Relaxed structures: I4/mmm NbPd3(112) on P-6m2 LiPd(0001)

1 cell of NbPd3(112) on 4 of LiPd(0001), with [11-1] along [1-100]; the film is strained by +0.2% and −1.5% in the plane and +0.7% along its normal. The learned potential PET-MAD placed the film on the substrate, for up to three pairs of terminations. DFT then relaxed up to 6 Å on each side of the interface, with the rest of the substrate held and the rest of the film rigid, and the same atoms of each slab alone.

The interface (12 Li, 6 Nb and 30 Pd atoms), relaxed in r2SCAN+rVV10:
48
Lattice="0 4.7808 0 -5.5204 0 0 0 0 38.4" pbc="T T F"
Li -4.14 2.384 7.34
Li -1.38 2.384 7.34
Li -2.76 4.774 7.34
Li 0 4.774 7.34
Pd -2.76 1.588 9.246
Pd 0 1.588 9.246
Pd -4.141 3.978 9.246
Pd -1.38 3.978 9.246
Li -4.137 2.39 11.303
Li -1.377 2.39 11.303
Li -5.517 4.78 11.303
Li -2.757 4.78 11.303
Pd -5.52 1.596 13.343
Pd -2.758 1.596 13.343
Pd -4.139 3.986 13.341
Pd -1.379 3.987 13.331
Li -4.139 2.388 15.415
Li -1.379 2.429 15.399
Li -2.749 4.78 15.4
Li -0.011 4.78 15.401
Pd -1.381 4 17.443
Pd -2.752 1.605 17.474
Pd -0.009 1.605 17.474
Pd -4.141 4.002 17.461
Nb -4.141 2.447 19.654
Pd -2.763 0.055 19.77
Pd 0 0.054 19.77
Pd -1.381 2.412 19.764
Pd -4.142 0.862 21.985
Nb -1.382 0.882 21.979
Pd -5.518 3.26 22.006
Pd -2.766 3.259 22.006
Pd -2.764 1.702 24.264
Pd 0 1.702 24.264
Nb -4.142 4.097 24.265
Pd -1.382 4.093 24.272
Pd -2.76 0.161 26.533
Pd -0.004 0.161 26.532
Pd -4.143 2.552 26.532
Nb -1.382 2.551 26.531
Pd -1.383 1.021 28.809
Pd -5.519 3.393 28.791
Pd -2.764 3.391 28.791
Nb -4.143 0.984 28.89
Nb -1.382 4.257 30.905
Pd -2.763 1.808 31.077
Pd 0 1.807 31.076
Pd -4.143 4.23 31.134

The strained slab of I4/mmm NbPd3(112) alone (6 Nb and 18 Pd atoms), relaxed in r2SCAN+rVV10:
24
Lattice="0 4.7808 0 -5.5204 0 0 0 0 25.6" pbc="T T F"
Pd -1.382 2.419 7.049
Pd -2.746 0.069 7.121
Pd -0.018 0.069 7.121
Nb -4.142 2.436 7.296
Nb -1.382 0.901 9.282
Pd -4.143 0.867 9.392
Pd -2.754 3.263 9.415
Pd -0.01 3.263 9.415
Pd -2.758 1.718 11.662
Pd -0.009 1.718 11.662
Nb -4.143 4.109 11.696
Pd -1.383 4.12 11.676
Pd -2.762 0.191 13.932
Pd -0.006 0.191 13.932
Pd -4.144 2.582 13.931
Nb -1.384 2.581 13.931
Pd -1.385 1.051 16.209
Pd -2.766 3.421 16.19
Pd 0 3.423 16.19
Nb -4.144 1.014 16.29
Nb -1.383 4.287 18.305
Pd -2.765 1.838 18.477
Pd -0.002 1.837 18.476
Pd -4.145 4.26 18.534

The interface (12 Li, 6 Nb and 30 Pd atoms), relaxed in r2SCAN+rVV10:
48
Lattice="0 4.7808 0 -5.5204 0 0 0 0 38.4" pbc="T T F"
Pd -2.76 1.589 7.311
Pd 0 1.589 7.311
Pd -4.14 3.98 7.311
Pd -1.38 3.98 7.311
Li -4.143 2.383 9.29
Li -1.382 2.383 9.29
Li -2.762 4.774 9.29
Li -0.002 4.774 9.29
Pd -5.518 1.596 11.375
Pd -2.757 1.596 11.375
Pd -4.138 3.986 11.375
Pd -1.377 3.986 11.375
Li -5.516 0.009 13.393
Li -2.76 0.008 13.393
Li -4.135 2.395 13.396
Li -1.375 2.388 13.394
Pd -4.138 3.998 15.444
Pd -1.378 3.979 15.431
Pd -2.756 1.599 15.467
Pd 0 1.599 15.468
Li -4.137 2.47 17.466
Li -2.696 4.753 17.497
Li -0.058 4.752 17.499
Li -1.376 2.405 17.575
Pd -1.372 0.804 19.713
Pd -5.487 3.201 19.691
Pd -2.776 3.201 19.691
Nb -4.131 0.795 19.979
Nb -1.371 4.051 21.932
Pd -2.74 1.655 22.062
Pd -0.003 1.655 22.062
Pd -4.131 4.012 22.057
Pd -5.515 0.103 24.31
Pd -2.747 0.103 24.311
Pd -1.371 2.502 24.328
Nb -4.131 2.49 24.358
Pd -4.131 0.952 26.583
Nb -1.371 0.951 26.583
Pd -5.513 3.342 26.584
Pd -2.749 3.342 26.585
Pd -5.508 1.793 28.843
Pd -2.753 1.792 28.843
Nb -4.131 4.166 28.942
Pd -1.372 4.202 28.861
Nb -1.371 2.658 30.957
Pd -5.509 0.207 31.128
Pd -2.752 0.208 31.129
Pd -4.132 2.631 31.186
